Relaxed structures from a DFT study of BF adsorbed on W(110)

They can include metastable forms and reference structures, such as a clean host or a free molecule. Learned potentials proposed many of the starting structures, and made any amorphous part.

A slab (BFW64), relaxed in rev-vdW-DF2 with the first 32 atoms held:
66
Lattice="10.9878 0 0 -3.6626 10.3594 0 0 0 25" pbc="T T F"
W 0 0 6
W 2.747 0 6
W 5.494 0 6
W 8.241 0 6
W -0.916 2.59 6
W 1.831 2.59 6
W 4.578 2.59 6
W 7.325 2.59 6
W -1.831 5.18 6
W 0.916 5.18 6
W 3.663 5.18 6
W 6.41 5.18 6
W -2.747 7.769 6
W 0 7.769 6
W 2.747 7.769 6
W 5.494 7.769 6
W 0.916 1.295 8.243
W 3.663 1.295 8.243
W 6.41 1.295 8.243
W 9.156 1.295 8.243
W 0 3.885 8.243
W 2.747 3.885 8.243
W 5.494 3.885 8.243
W 8.241 3.885 8.243
W -0.916 6.475 8.243
W 1.831 6.475 8.243
W 4.578 6.475 8.243
W 7.325 6.475 8.243
W -1.831 9.064 8.243
W 0.916 9.064 8.243
W 3.663 9.064 8.243
W 6.41 9.064 8.243
W 0 0 10.489
W 5.494 0 10.491
W 8.237 0.007 10.488
W 1.821 2.575 10.463
W 4.575 2.589 10.495
W 7.313 2.598 10.496
W 10.065 2.591 10.488
W -1.831 5.18 10.491
W 0.916 5.176 10.495
W 3.663 5.18 10.486
W 6.409 5.183 10.495
W -2.739 7.769 10.488
W 0.012 7.761 10.496
W 2.75 7.771 10.495
W 5.504 7.784 10.463
W -0.912 10.353 10.488
W 0.921 1.302 12.638
W 6.404 9.057 12.638
W 3.676 1.28 12.659
W 6.402 1.314 12.657
W 9.154 1.297 12.655
W 2.71 3.833 12.658
W -0.019 3.893 12.659
W 5.451 3.915 12.716
W 8.22 3.886 12.657
W 1.874 6.444 12.716
W -0.895 6.473 12.657
W 4.615 6.527 12.658
W 7.344 6.466 12.659
W 0.923 9.045 12.657
W -1.829 9.063 12.655
W 3.649 9.08 12.659
B 3.662 5.18 14.169
F 3.661 5.18 15.508

A slab (BFW64), relaxed in rev-vdW-DF2 with the first 32 atoms held:
66
Lattice="10.9878 0 0 -3.6626 10.3594 0 0 0 25" pbc="T T F"
W 0 0 6
W 2.747 0 6
W 5.494 0 6
W 8.241 0 6
W -0.916 2.59 6
W 1.831 2.59 6
W 4.578 2.59 6
W 7.325 2.59 6
W -1.831 5.18 6
W 0.916 5.18 6
W 3.663 5.18 6
W 6.41 5.18 6
W -2.747 7.769 6
W 0 7.769 6
W 2.747 7.769 6
W 5.494 7.769 6
W 0.916 1.295 8.243
W 3.663 1.295 8.243
W 6.41 1.295 8.243
W 9.156 1.295 8.243
W 0 3.885 8.243
W 2.747 3.885 8.243
W 5.494 3.885 8.243
W 8.241 3.885 8.243
W -0.916 6.475 8.243
W 1.831 6.475 8.243
W 4.578 6.475 8.243
W 7.325 6.475 8.243
W -1.831 9.064 8.243
W 0.916 9.064 8.243
W 3.663 9.064 8.243
W 6.41 9.064 8.243
W 0.003 0.001 10.495
W 2.757 0.015 10.463
W 5.501 -0.001 10.488
W -0.916 2.59 10.491
W 1.828 2.597 10.488
W 4.578 2.59 10.489
W 7.329 2.583 10.489
W 0.904 5.188 10.496
W 3.655 5.181 10.488
W 6.399 5.165 10.463
W 9.153 5.179 10.495
W -2.747 7.769 10.486
W 0 7.773 10.495
W 2.747 7.769 10.491
W 5.494 7.767 10.495
W 4.59 10.351 10.496
W 3.657 1.287 12.638
W 5.499 3.893 12.638
W 0.902 1.31 12.659
W 6.412 1.293 12.655
W 9.164 1.276 12.657
W -0.008 3.904 12.657
W 2.744 3.887 12.655
W 8.255 3.869 12.659
W 7.288 6.422 12.658
W -0.959 6.505 12.716
W 1.811 6.476 12.657
W 4.56 6.483 12.659
W 6.452 9.035 12.715
W -1.794 9.117 12.658
W 0.935 9.056 12.659
W 3.683 9.063 12.657
B 8.239 7.771 14.169
F 8.239 7.771 15.508
